Relaxed surfaces of TiTaN (Pmn21)

Miller indices refer to the conventional cell with roughly a = 3.0 Å, b = 4.9 Å, c = 5.2 Å. A slab's termination, or an adsorbate's site, needn't be the most stable one. Unless it was free, the lattice is the bulk crystal's, which may come from another functional.

A (111) slab (10 N, 10 Ta and 10 Ti atoms), relaxed in r2SCAN with the first 12 atoms held:
30
Lattice="5.6409 0 0 1.5627 5.916 0 0 0 25.4135" pbc="T T F"
N 1.541 2.927 11.114
Ta 4.58 0.49 12.044
Ta 5.311 3.461 12.016
N 4.271 5.37 12.205
Ti 2.487 4.355 12.435
Ti 1.763 1.382 12.467
N 5.619 1.85 13.397
Ta 3.748 2.384 14.299
Ta 4.58 5.329 14.327
N 2.709 4.293 14.488
Ti 0.924 3.278 14.718
Ti 0.2 0.305 14.751
N 5.858 1.589 7.492
Ta 2.05 2.636 7.592
Ta 2.782 5.611 7.552
Ti 4.066 0.651 7.907
Ti 4.878 3.453 7.944
N 3.106 4 8.839
Ta 1.228 4.544 9.737
Ta 0.518 1.571 9.763
N 4.27 0.526 9.923
Ti 4.045 5.419 10.131
Ti 3.338 2.465 10.195
N 4.028 0.79 15.712
Ta 2.181 1.322 16.623
Ta 2.964 4.281 16.625
Ti 5.009 2.293 16.768
N 1.147 3.246 16.942
Ti 5.763 5.122 16.984
N 4.036 5.574 17.729

A (012) slab (20 N, 20 Ta and 20 Ti atoms), relaxed in r2SCAN with the first 18 atoms held:
60
Lattice="5.938 0 0 0 10.9839 0 0 0 26.5817" pbc="T T F"
Ta 1.485 10.032 11.14
Ta 4.454 10.032 11.14
Ta 0 4.591 11.169
Ta 2.969 4.591 11.169
N 1.485 8.083 12.123
N 4.454 8.083 12.123
Ti 0 0.657 13.168
Ti 2.969 0.657 13.168
Ti 1.485 6.208 13.201
Ti 4.454 6.208 13.201
N 0 4.778 13.342
N 2.969 4.778 13.342
Ta 1.485 3.237 13.476
Ta 4.454 3.237 13.476
Ta 0 8.78 13.505
Ta 2.969 8.78 13.505
N 1.485 1.288 14.459
N 4.454 1.288 14.459
N 1.485 10.608 7.762
N 2.975 7.373 8.518
N 5.932 7.373 8.518
Ti 1.485 8.771 8.538
Ti 2.985 3.277 8.58
Ti 5.922 3.277 8.58
Ti 4.454 8.759 8.677
Ta 0.001 0.389 8.805
Ta 2.968 0.389 8.805
Ta 1.485 5.891 8.839
Ta 4.454 5.877 8.823
N 1.485 3.928 9.749
N 4.454 3.927 9.76
Ti 1.485 2.004 10.824
Ti 2.971 7.423 10.849
Ti 5.936 7.423 10.849
Ti 4.454 2.016 10.875
N 2.972 0.575 10.981
N 5.935 0.575 10.981
Ti 2.978 4.863 15.498
Ti 5.929 4.863 15.498
Ti 1.485 10.409 15.505
Ti 4.454 10.416 15.536
N 2.977 8.99 15.707
N 5.93 8.99 15.707
Ta 0.004 2.01 15.833
Ta 2.965 2.01 15.833
Ta 1.485 7.439 15.804
Ta 4.454 7.433 15.83
N 1.485 5.475 16.78
N 4.454 5.461 16.808
Ti 1.485 3.642 17.829
Ti 4.454 3.609 17.825
Ti 0.045 9.042 17.841
Ti 2.924 9.042 17.841
Ta 1.485 0.744 17.969
N 0.007 2.229 18.147
N 2.962 2.229 18.147
Ta 0.019 6.189 18.082
Ta 2.95 6.189 18.082
Ta 4.454 0.733 18.163
N 4.454 9.819 18.623

A (011) slab (8 N, 8 Ta and 8 Ti atoms), relaxed in r2SCAN with the first 10 atoms held:
24
Lattice="2.969 0 0 0 7.1855 0 0 0 28.5737" pbc="T T F"
Ta 1.485 4.148 12.152
N 1.485 1.987 12.447
N 0 5.65 12.526
Ti 1.485 7.048 12.858
Ta 0 2.196 13.981
Ti 0 5.011 14.593
Ta 1.485 0.165 15.723
N 1.485 5.188 16.019
N 0 1.666 16.098
Ti 1.485 3.064 16.429
Ti 0 5.843 7.592
Ta 1.485 0.97 8.642
N 0 2.443 8.821
N 1.485 6.007 8.882
Ti 1.485 3.811 9.182
Ta 0 6.173 10.417
Ti 0 1.797 11.028
Ta 0 5.396 17.554
Ti 0 1.059 18.149
Ta 1.485 3.413 19.392
N 1.485 1.187 19.546
N 0 4.89 19.751
Ti 1.485 6.294 19.932
Ta 0 1.414 20.964

A (111) slab (20 N, 20 Ta and 20 Ti atoms), relaxed in r2SCAN with the first 22 atoms held:
60
Lattice="5.6409 0 0 -2.5155 11.832 0 0 0 26.3155" pbc="T T F"
Ti 3.326 2.459 11.086
Ti 4.049 5.432 11.054
Ti -0.753 8.375 11.086
Ti -0.029 11.348 11.054
N 1.541 2.927 12.016
N 3.104 8.843 12.016
Ta 4.58 0.49 12.946
Ta -0.33 3.461 12.918
Ta 0.501 6.406 12.946
Ta 1.233 9.377 12.918
N 4.271 5.37 13.107
N 0.193 11.286 13.107
Ti 2.487 4.355 13.337
Ti -1.592 10.271 13.337
Ti 1.763 1.382 13.37
Ti 3.326 7.298 13.37
N -0.022 1.85 14.299
N 1.541 7.766 14.299
Ta 3.748 2.384 15.201
Ta -1.061 5.329 15.229
Ta -0.33 8.3 15.201
Ta 0.501 11.245 15.229
N 0.579 11.095 7.714
N 0.253 1.565 8.389
N 1.756 7.505 8.396
Ta -1.2 11.497 8.374
Ta 2.039 2.641 8.533
Ta 2.783 5.599 8.454
Ta 3.583 8.517 8.543
Ti 4.077 0.603 8.721
Ti 0.808 9.434 8.75
Ti -0.015 6.55 8.806
Ti 4.877 3.482 8.853
N -0.959 9.923 9.723
N 3.111 4.004 9.755
Ta 1.23 4.547 10.645
Ta 2.8 10.458 10.643
Ta 0.517 1.567 10.662
Ta 2.082 7.482 10.675
N 4.274 0.515 10.799
N 0.191 6.449 10.823
N 2.717 4.3 15.403
N -1.371 10.211 15.414
Ti 0.932 3.241 15.591
Ti 1.754 6.209 15.633
Ti 2.479 9.164 15.611
Ti 0.187 0.289 15.693
N 4.024 0.789 16.634
N -0.049 6.692 16.599
Ta 3.712 7.256 17.411
Ta 2.172 1.319 17.536
Ta 2.96 4.245 17.471
Ta -1.14 10.185 17.541
Ti 5 2.31 17.698
Ti 0.918 8.101 17.724
Ti 0.208 5.085 17.809
N 2.682 9.12 17.842
N 1.167 3.226 17.867
Ti 1.655 10.983 17.851
N -0.065 11.473 18.634

A (012) slab (10 N, 10 Ta and 10 Ti atoms), relaxed in r2SCAN with the first 12 atoms held:
30
Lattice="2.969 0 0 0 10.9839 0 0 0 25.6275" pbc="T T F"
Ti 0 7.452 10.832
Ti 1.485 2.02 10.865
N 0 0.589 11.006
Ta 1.485 10.032 11.14
Ta 0 4.591 11.169
N 1.485 8.083 12.123
Ti 0 0.657 13.168
Ti 1.485 6.208 13.201
N 0 4.778 13.342
Ta 1.485 3.237 13.476
Ta 0 8.78 13.505
N 1.485 1.288 14.459
N 1.485 10.568 7.738
N 0 7.381 8.508
Ti 0 3.292 8.594
Ti 1.485 8.776 8.579
Ta 0 0.357 8.768
Ta 1.485 5.895 8.832
N 1.485 3.943 9.751
Ti 0 4.855 15.517
Ti 1.485 10.409 15.507
N 0 8.979 15.674
Ta 0 1.999 15.836
Ta 1.485 7.43 15.817
N 1.485 5.462 16.816
Ti 1.485 3.592 17.839
Ti 0 9.104 17.76
Ta 1.485 0.677 18.032
N 0 2.178 18.145
Ta 0 6.205 18.09

A (113) slab (16 N, 16 Ta and 16 Ti atoms), relaxed in r2SCAN with the first 18 atoms held:
48
Lattice="5.6409 0 0 -0.9528 9.2727 0 0 0 26.5736" pbc="T T F"
N 3.104 1.509 11.424
Ti -0.029 4.163 11.82
Ti 2.373 8.77 11.84
N 1.756 5.16 12.12
Ta 1.233 1.529 12.472
Ta 3.627 6.141 12.489
N 0.588 8.72 12.88
Ti 4.049 2.101 13.276
Ti 0.81 6.708 13.297
N 0.193 3.098 13.576
Ta 2.064 4.079 13.946
Ta 4.358 8.74 13.928
N 4.666 6.658 14.337
Ti 2.487 0.039 14.733
Ti 4.888 4.646 14.754
N 4.271 1.036 15.033
Ta 0.501 2.017 15.403
Ta 2.796 6.678 15.385
Ti 0.13 1.244 7.573
N 1.683 2.324 7.788
Ta 3.546 2.954 8.261
Ta 0.341 7.637 8.275
N 0.453 5.689 8.537
Ti 0.749 3.746 8.912
Ti 3.143 8.344 8.99
N 0.249 0.026 9.15
Ta 2.126 1.021 9.565
Ta 4.336 5.629 9.553
N 4.652 3.574 9.967
Ti 4.922 1.568 10.397
Ti 1.482 6.254 10.387
N 3.302 7.202 10.624
Ta 2.784 3.577 11.019
Ta -0.449 8.221 11.023
N 3.097 4.579 15.825
Ti -0.007 7.241 16.139
Ti 3.29 2.569 16.258
N 1.785 8.27 16.486
Ta 1.221 4.625 16.896
Ta 3.664 9.2 16.853
N 1.509 2.555 17.314
Ti 1.792 0.497 17.59
Ti 4.124 5.206 17.554
N 0.193 6.155 18.044
Ta 5.345 2.323 18.146
Ta 2.027 7.073 18.171
N 0.107 0.442 18.69
Ti -0.725 7.776 18.909
